Relaxed structures: Nb3WSeTe7

In Nb3WSeTe7, every Nb atom was replaced by Hf or Ta. Each began in the structure of Nb3WSeTe7, and the atoms and the lattice relaxed within its symmetry.

Nb3WSeTe7 (R3m), relaxed in rev-vdW-DF2 (VASP):
{"group": "R3m", "cell": {"a": 3.604, "c": 81.749}, "sites": [["Nb", "3a", 0, 0, 0.0018], ["Nb", "3a", 0, 0, 0.2508], ["Nb", "3a", 0, 0, 0.4997], ["Se", "3a", 0, 0, 0.3957], ["Te", "3a", 0, 0, 0.1435], ["Te", "3a", 0, 0, 0.1891], ["Te", "3a", 0, 0, 0.437], ["Te", "3a", 0, 0, 0.6456], ["Te", "3a", 0, 0, 0.6913], ["Te", "3a", 0, 0, 0.8946], ["Te", "3a", 0, 0, 0.9402], ["W", "3a", 0, 0, 0.7481]]}

Ta3WSeTe7 (R3m), relaxed in rev-vdW-DF2 (VASP):
{"group": "R3m", "cell": {"a": 3.611, "c": 82.285}, "sites": [["Se", "3a", 0, 0, 0.3957], ["Ta", "3a", 0, 0, 0.0019], ["Ta", "3a", 0, 0, 0.2508], ["Ta", "3a", 0, 0, 0.4996], ["Te", "3a", 0, 0, 0.1437], ["Te", "3a", 0, 0, 0.1888], ["Te", "3a", 0, 0, 0.4366], ["Te", "3a", 0, 0, 0.646], ["Te", "3a", 0, 0, 0.6912], ["Te", "3a", 0, 0, 0.8949], ["Te", "3a", 0, 0, 0.94], ["W", "3a", 0, 0, 0.748]]}
